Relaxed structures from a DFT study of these cases:
- tricarbonyl(trimethylenemethane)ruthenium adsorbed on a full inhibitor layer of 3-hexyne (bound by hexyne + H* → C6H11*; 2.7 per nm²) on amorphous TiO2 with 4.1 OH per nm²
- the reaction O-H* + Ru(tmm)(CO)3 → O-Ru(CO)3(tmm·H)* (Ru(tmm)(CO)3 = tricarbonyl(trimethylenemethane)ruthenium) at a full inhibitor layer of 3-hexyne (bound by hexyne + H* → C6H11*; 2.7 per nm²) on amorphous TiO2 with 4.1 OH per nm²
- the reaction Ru(tmm)(CO)3 → Ru(tmm)(CO)2* + CO (Ru(tmm)(CO)3 = tricarbonyl(trimethylenemethane)ruthenium) at a full inhibitor layer of 3-hexyne (bound by hexyne + H* → C6H11*; 2.7 per nm²) on amorphous TiO2 with 4.1 OH per nm²
- tricarbonyl(trimethylenemethane)ruthenium adsorbed on a full inhibitor layer of 3-hexyne (bound by hexyne + H* → C6H11*; 2.7 per nm²), less one molecule per cell, on amorphous TiO2 with 4.1 OH per nm²
- the reaction O-H* + Ru(tmm)(CO)3 → O-Ru(CO)3(tmm·H)* (Ru(tmm)(CO)3 = tricarbonyl(trimethylenemethane)ruthenium) at a full inhibitor layer of 3-hexyne (bound by hexyne + H* → C6H11*; 2.7 per nm²), less one molecule per cell, on amorphous TiO2 with 4.1 OH per nm²
- the reaction Ru(tmm)(CO)3 → Ru(tmm)(CO)2* + CO (Ru(tmm)(CO)3 = tricarbonyl(trimethylenemethane)ruthenium) at a full inhibitor layer of 3-hexyne (bound by hexyne + H* → C6H11*; 2.7 per nm²), less one molecule per cell, on amorphous TiO2 with 4.1 OH per nm²

They can include metastable forms and reference structures, such as a clean host or a free molecule. Learned potentials proposed many of the starting structures, and made any amorphous part.

A slab (C18H36O75Ti36), relaxed in r2SCAN+rVV10 with the first 47 atoms held:
165
Lattice="13 0 0 -6.5 11.2583 0 0 0 30" pbc="T T F"
O 7.145 3.862 6
O -3.152 5.491 6.403
O 4.19 3.112 6.476
O 3.922 0.177 6.751
Ti 8.773 4.061 6.781
O -2.293 8.465 6.923
O 9.6 2.466 7.042
Ti 5.65 3.967 7.07
Ti -2.344 6.75 7.475
Ti 3.905 1.723 7.724
O 5.365 5.664 7.66
Ti -2.189 10.043 7.885
O -0.652 6.258 7.987
Ti 9.406 1.253 8.396
O 8.118 4.448 8.43
O 4.618 8.38 8.356
O 4.009 11.092 8.418
O 5.609 2.754 8.466
O 7.615 0.843 8.588
O 2.293 1.978 8.579
O -0.467 9.516 8.633
O -3.709 9.711 8.83
Ti 5.281 6.845 9.042
O 4.681 0.531 9.054
O -3.212 6.684 9.059
O 7.301 7.459 9.077
O 1.489 4.777 9.332
O 6.505 10.214 9.357
Ti 4.756 9.804 9.48
Ti 6.247 1.338 9.596
Ti 8.244 5.801 9.605
Ti 0.101 5.889 9.558
Ti -5.105 9.102 9.731
O 9.809 2.031 9.945
O 3.756 6.204 9.909
Ti 1.299 1.832 10.098
Ti 0.307 9.35 10.187
O 2.165 9.78 10.227
O -0.526 1.768 10.281
O 6.402 5.481 10.282
O 0.693 7.411 10.531
Ti 2.87 4.807 10.566
O -1.097 5.112 10.661
O 4.293 3.589 10.766
O 5.373 8.192 10.752
O -0.17 11.157 10.923
O 1.778 0.325 10.963
O 6.78 2.576 11.066
Ti 10.988 1.419 11.196
O 8.899 5.033 11.153
O 1.805 3.081 11.342
O -1.385 8.986 11.26
O 4.387 10.722 11.276
O -4.381 8.758 11.427
Ti 5.803 4.265 11.45
Ti -2.457 4.946 11.834
Ti 2.661 10.142 11.962
O 10.702 3.049 12.142
O 1.957 5.512 12.103
O 8.762 0.731 12.159
Ti 1.517 7.297 12.293
Ti -2.826 8.57 12.327
O 4.685 5.596 12.377
Ti 5.078 7.511 12.368
O 3.126 8.132 12.362
O 0.934 9.359 12.436
O -2.443 6.757 12.527
Ti -0.755 10.426 12.61
Ti 2.144 0.083 12.726
Ti 7.449 1.865 12.68
O -2.699 10.615 12.729
O 6.809 6.997 12.975
O 11.903 1.18 13.105
Ti 1.851 3.402 13.211
O 6.332 3.881 13.312
O 6.244 0.755 13.451
O 5.444 8.96 13.514
O 2.146 1.647 13.584
O -5.594 10.341 13.609
O -2.256 4.731 13.788
Ti -1.487 2.993 13.885
O 0.507 6.9 13.856
O -1.178 9.12 13.915
O 0.233 3.67 13.953
H 0.251 5.97 13.968
Ti 7.32 8.363 14.013
O 3.467 10.49 14.019
Ti 5.409 10.807 13.963
O 8.375 2.611 14.134
O -3.779 8.18 14.054
O 3.215 4.022 14.242
Ti 4.755 4.949 14.207
Ti -2.95 6.43 14.429
O 4.346 6.658 14.71
H 7.106 0.385 14.881
O 8.507 5.61 15.024
Ti 7.47 4.158 15.065
Ti -0.398 8.263 15.287
O 10.757 2.407 15.402
O 7.842 0.344 15.523
O -1.632 6.817 15.516
O 1.364 8.865 15.468
H -3.194 10.242 15.463
Ti 2.677 10.05 15.635
O 5.855 4.658 15.675
O 6.769 8.053 15.701
O 5.815 11.151 15.658
H 1.381 1.304 15.82
Ti 9.029 1.865 15.81
H 3.792 1.349 16.013
H 5.269 0.392 16.146
Ti 5.059 7.581 16.143
H 0.036 2.323 16.238
O 3.995 9.009 16.374
O 8.145 3.192 16.549
C -3.04 10.517 16.515
C 4.28 0.548 16.575
C 0.692 1.543 16.637
O -1.107 9.138 16.702
C -0.16 0.328 16.838
H 0.696 5.254 16.763
O 9.682 0.321 16.903
H -4.029 10.656 16.954
H 10.592 0.307 17.248
C -2.361 9.359 17.18
H 3.232 5.183 17.299
H 0.574 6.936 17.309
H 2.074 2.944 17.468
H 4.422 0.883 17.604
C 0.53 5.892 17.636
C 1.469 2.104 17.815
O 5.073 6.808 17.79
H 5.381 10.032 17.775
C 6.006 10.903 17.95
H -0.477 5.701 18.009
C 2.969 5.843 18.126
C -2.849 8.542 18.123
H 2.151 1.371 18.244
H -4.798 9.398 18.353
C 3.891 6.747 18.481
H -2.186 7.744 18.451
H 0.809 2.47 18.602
H 8.274 7.669 18.592
C 1.604 5.668 18.701
C -4.184 8.604 18.784
H 1.499 4.656 19.105
H 3.846 8.755 19.125
C 6.281 11.208 19.39
H 0.728 0.462 19.535
H 11.559 1.744 19.53
H 1.437 6.352 19.535
C 3.816 7.759 19.582
H 10.685 0.259 19.899
H 6.36 10.256 19.921
C 11.645 0.768 20.014
H 2.86 7.679 20.101
H 5.93 7.693 20.053
C -4.049 8.803 20.297
H -3.598 9.772 20.52
C 4.973 7.617 20.571
H -3.408 8.033 20.732
H -5.017 8.751 20.799
H 11.816 0.928 21.08
H 4.941 6.648 21.072
H 4.928 8.398 21.333

A slab (C25H42O78RuTi36), relaxed in r2SCAN+rVV10 with the first 47 atoms held:
182
Lattice="13 0 0 -6.5 11.2583 0 0 0 32.5" pbc="T T F"
O 7.145 3.862 6
O -3.152 5.491 6.403
O 4.19 3.112 6.476
O 3.922 0.177 6.751
Ti 8.773 4.061 6.781
O -2.293 8.465 6.923
O 9.6 2.466 7.042
Ti 5.65 3.967 7.07
Ti -2.344 6.75 7.476
Ti 3.905 1.723 7.724
O 5.365 5.664 7.66
Ti -2.189 10.043 7.885
O -0.652 6.258 7.987
Ti 9.406 1.253 8.396
O 8.118 4.448 8.43
O 4.618 8.38 8.356
O 4.009 11.092 8.418
O 5.609 2.754 8.466
O 7.615 0.843 8.588
O 2.293 1.978 8.579
O -0.467 9.516 8.633
O -3.709 9.711 8.83
Ti 5.281 6.845 9.042
O 4.681 0.531 9.054
O -3.212 6.684 9.059
O 7.301 7.459 9.077
O 1.489 4.777 9.332
O 6.505 10.214 9.358
Ti 4.756 9.804 9.48
Ti 6.247 1.338 9.596
Ti 8.244 5.801 9.605
Ti 0.101 5.889 9.558
Ti -5.105 9.102 9.731
O 9.809 2.031 9.945
O 3.756 6.204 9.909
Ti 1.299 1.832 10.098
Ti 0.307 9.35 10.187
O 2.165 9.78 10.227
O -0.526 1.768 10.281
O 6.402 5.481 10.282
O 0.693 7.411 10.531
Ti 2.87 4.807 10.566
O -1.097 5.112 10.661
O 4.293 3.589 10.766
O 5.373 8.192 10.752
O -0.17 11.157 10.923
O 1.778 0.325 10.963
O 6.79 2.574 11.087
Ti 10.986 1.417 11.198
O 8.903 5.045 11.161
O 1.804 3.078 11.349
O -1.386 8.984 11.252
O 4.392 10.723 11.264
Ti 5.802 4.253 11.435
O -4.374 8.763 11.428
Ti -2.45 4.95 11.84
Ti 2.674 10.131 11.959
O 1.944 5.521 12.093
O 8.793 0.731 12.164
O 10.692 3.049 12.151
O 4.654 5.606 12.322
Ti 1.518 7.299 12.289
O 3.126 8.148 12.327
Ti -2.815 8.575 12.329
Ti 5.069 7.524 12.373
O 0.935 9.367 12.436
O -2.423 6.761 12.531
Ti -0.744 10.437 12.609
Ti 2.141 0.06 12.727
Ti 7.493 1.856 12.698
O -2.691 10.622 12.724
O 6.786 6.958 13.007
O 11.892 1.174 13.112
Ti 1.826 3.364 13.223
O 6.243 3.905 13.328
O 6.278 0.738 13.469
O 5.472 8.96 13.516
O 2.137 1.619 13.597
O -5.576 10.316 13.635
O -2.213 4.744 13.789
Ti -1.521 2.98 13.899
O 0.521 6.91 13.863
O -1.192 9.108 13.895
O 0.211 3.619 13.97
H 0.259 5.983 13.981
O 3.497 10.476 14
Ti 5.442 10.811 13.982
O 8.344 2.663 14.132
Ti 4.674 5.013 14.139
O -3.778 8.162 14.064
Ti 7.312 8.319 14.052
O 3.188 4.012 14.239
Ti -2.902 6.442 14.437
O 4.179 6.738 14.548
H 7.14 0.421 14.887
Ti 7.388 4.255 14.954
O 8.574 5.585 15.023
Ti -0.382 8.298 15.275
O 10.658 2.429 15.411
O 1.376 8.887 15.449
H -3.012 10.398 15.388
O 7.877 0.366 15.531
O -1.589 6.835 15.542
O 5.848 5.012 15.591
Ti 2.73 10.038 15.617
O 6.744 7.942 15.718
O 5.866 11.219 15.658
H 1.306 1.486 15.895
Ti 8.973 1.893 15.931
H 3.919 1.497 16.01
Ti 4.99 7.445 16.052
H 5.389 0.543 16.257
O 4.052 8.957 16.287
H -0.019 2.454 16.488
O 7.791 3.206 16.455
C -2.942 10.658 16.451
C 4.364 0.691 16.599
O -1.07 9.206 16.681
C 0.651 1.632 16.761
H -3.965 10.789 16.808
O 9.734 0.264 16.864
C -0.171 0.383 16.868
H 2.169 6.929 16.912
C -2.314 9.49 17.148
H 10.631 0.26 17.248
H -0.25 5.75 17.546
H 4.411 1.01 17.642
O 4.594 6.619 17.632
H 2.13 2.864 17.703
H 7.948 5.857 17.708
H 5.44 9.994 17.707
C 5.976 10.909 17.943
C 1.483 2.027 17.973
C 2.283 6.861 17.992
C -2.837 8.725 18.115
H 2.123 1.209 18.307
C 10.29 2.981 18.383
H 5.946 4.524 18.357
H 8.154 8.092 18.45
H -4.634 9.82 18.448
O -1.568 2.961 18.536
Ru 8.422 3.168 18.454
C 3.523 6.681 18.472
H -2.214 7.905 18.466
H 0.527 7.919 18.54
C 8.471 5.417 18.551
C 0.069 5.817 18.59
H 0.863 2.343 18.809
H 9.447 5.829 18.779
C 1.037 6.984 18.807
C -4.166 8.891 18.772
H 0.534 4.866 18.854
C 7.967 1.394 18.955
C 6.525 4.12 19.182
H -0.832 5.934 19.199
O 7.697 0.365 19.388
C 6.164 11.175 19.41
C 7.726 4.773 19.579
H 12.346 0.932 19.66
H -5.782 11.115 19.696
H 3.746 4.317 19.836
H 5.997 3.518 19.911
C 3.882 6.482 19.921
H 1.283 7.066 19.869
H 4.968 6.553 20.006
H 5.67 9.147 19.993
H 4.292 10.245 19.999
C 5.358 10.168 20.227
C -4.053 8.855 20.296
C 8.532 3.978 20.475
H 2.314 5.09 20.5
C 3.403 5.136 20.469
H 3.462 7.295 20.522
H -3.593 7.92 20.627
H 9.514 4.347 20.75
H -3.43 9.675 20.661
H -5.032 8.928 20.772
H 8.031 3.379 21.226
H 5.49 10.327 21.298
H 3.779 4.969 21.481
O 9.594 1.729 25.555
C 10.165 1.467 26.49

A slab (C24H42O77RuTi36), relaxed in r2SCAN+rVV10 with the first 47 atoms held:
180
Lattice="13 0 0 -6.5 11.2583 0 0 0 32.5" pbc="T T F"
O 7.145 3.862 6
O -3.152 5.491 6.403
O 4.19 3.112 6.476
O 3.922 0.177 6.751
Ti 8.773 4.061 6.781
O -2.293 8.465 6.923
O 9.6 2.466 7.042
Ti 5.65 3.967 7.07
Ti -2.344 6.75 7.476
Ti 3.905 1.723 7.724
O 5.365 5.664 7.66
Ti -2.189 10.043 7.885
O -0.652 6.258 7.987
Ti 9.406 1.253 8.396
O 8.118 4.448 8.43
O 4.618 8.38 8.356
O 4.009 11.092 8.418
O 5.609 2.754 8.466
O 7.615 0.843 8.588
O 2.293 1.978 8.579
O -0.467 9.516 8.633
O -3.709 9.711 8.83
Ti 5.281 6.845 9.042
O 4.681 0.531 9.054
O -3.212 6.684 9.059
O 7.301 7.459 9.077
O 1.489 4.777 9.332
O 6.505 10.214 9.358
Ti 4.756 9.804 9.48
Ti 6.247 1.338 9.596
Ti 8.244 5.801 9.605
Ti 0.101 5.889 9.558
Ti -5.105 9.102 9.731
O 9.809 2.031 9.945
O 3.756 6.204 9.909
Ti 1.299 1.832 10.098
Ti 0.307 9.35 10.187
O 2.165 9.78 10.227
O -0.526 1.768 10.281
O 6.402 5.481 10.282
O 0.693 7.411 10.531
Ti 2.87 4.807 10.566
O -1.097 5.112 10.661
O 4.293 3.589 10.766
O 5.373 8.192 10.752
O -0.17 11.157 10.923
O 1.778 0.325 10.963
O 6.79 2.574 11.087
Ti 10.986 1.416 11.198
O 8.902 5.044 11.161
O 1.805 3.078 11.349
O -1.386 8.983 11.253
O 4.392 10.723 11.264
Ti 5.802 4.253 11.435
O -4.375 8.763 11.428
Ti -2.45 4.949 11.838
Ti 2.674 10.131 11.959
O 1.944 5.521 12.094
O 8.794 0.731 12.163
O 10.693 3.048 12.15
O 4.655 5.607 12.322
Ti 1.517 7.299 12.29
O 3.125 8.148 12.328
Ti -2.816 8.575 12.329
Ti 5.069 7.524 12.374
O 0.935 9.367 12.436
O -2.425 6.761 12.529
Ti -0.744 10.438 12.61
Ti 2.142 0.06 12.727
Ti 7.493 1.856 12.698
O -2.69 10.622 12.724
O 6.786 6.958 13.008
O 11.895 1.174 13.111
Ti 1.829 3.364 13.222
O 6.244 3.905 13.327
O 6.279 0.739 13.468
O 5.472 8.96 13.517
O 2.14 1.619 13.596
O -5.575 10.317 13.636
O -2.209 4.744 13.787
Ti -1.517 2.981 13.897
O 0.519 6.91 13.864
O -1.191 9.112 13.899
O 0.215 3.62 13.97
H 0.257 5.983 13.981
O 3.498 10.477 14.001
Ti 5.444 10.811 13.982
O 8.344 2.662 14.132
Ti 4.676 5.014 14.14
O -3.778 8.162 14.063
Ti 7.312 8.319 14.054
O 3.19 4.013 14.239
Ti -2.901 6.441 14.434
O 4.181 6.739 14.55
H 7.141 0.422 14.89
Ti 7.389 4.255 14.954
O 8.575 5.585 15.02
Ti -0.382 8.297 15.276
O 10.662 2.431 15.409
O 1.376 8.889 15.445
H -3 10.375 15.393
O 7.878 0.368 15.533
O -1.592 6.835 15.541
O 5.849 5.011 15.591
Ti 2.73 10.041 15.617
O 6.744 7.943 15.721
O 5.865 11.216 15.658
H 1.321 1.468 15.895
Ti 8.977 1.895 15.929
H 3.911 1.481 16.002
Ti 4.988 7.447 16.055
H 5.385 0.539 16.274
O 4.05 8.957 16.289
H -0.004 2.444 16.476
O 7.797 3.209 16.455
C -2.941 10.642 16.455
C 4.355 0.682 16.602
O -1.064 9.197 16.691
C 0.662 1.621 16.757
H -3.967 10.766 16.806
O 9.738 0.269 16.864
C -0.166 0.376 16.868
H 2.16 6.971 16.932
H 10.634 0.264 17.249
C -2.304 9.485 17.163
H 4.387 1.009 17.644
H -0.268 5.805 17.552
O 4.587 6.622 17.634
H 2.14 2.853 17.701
H 7.98 5.862 17.703
H 5.438 9.993 17.709
C 5.98 10.905 17.944
C 1.49 2.019 17.972
C 2.28 6.881 18.011
C -2.818 8.735 18.147
H 2.126 1.201 18.311
C 10.308 2.977 18.365
H 5.978 4.541 18.373
O -1.548 2.96 18.51
Ru 8.442 3.172 18.45
C 8.509 5.422 18.542
C 3.521 6.681 18.48
H -2.19 7.922 18.507
H 8.175 8.101 18.5
H -4.617 9.829 18.475
C 0.062 5.839 18.593
H 0.534 7.938 18.593
H 0.867 2.34 18.803
H 0.525 4.878 18.823
H 9.49 5.826 18.757
C 1.039 6.994 18.835
C -4.144 8.905 18.808
C 7.987 1.396 18.952
C 6.561 4.136 19.194
H -0.831 5.942 19.216
O 7.732 0.361 19.378
C 6.171 11.169 19.411
C 7.77 4.784 19.579
H 12.362 0.928 19.659
H -5.776 11.102 19.698
H 3.764 4.286 19.78
H 6.036 3.541 19.929
C 3.885 6.45 19.922
H 1.291 7.048 19.897
H 4.971 6.526 20.008
H 5.661 9.144 19.997
H 4.292 10.253 20.001
C 5.358 10.168 20.229
C -4.021 8.89 20.332
C 3.416 5.086 20.435
C 8.58 3.984 20.468
H 2.327 5.033 20.466
H 3.46 7.243 20.544
H 9.566 4.347 20.734
H -3.553 7.962 20.671
H -3.401 9.718 20.682
H -4.998 8.964 20.814
H 8.081 3.39 21.224
H 5.492 10.328 21.3
H 3.795 4.894 21.441
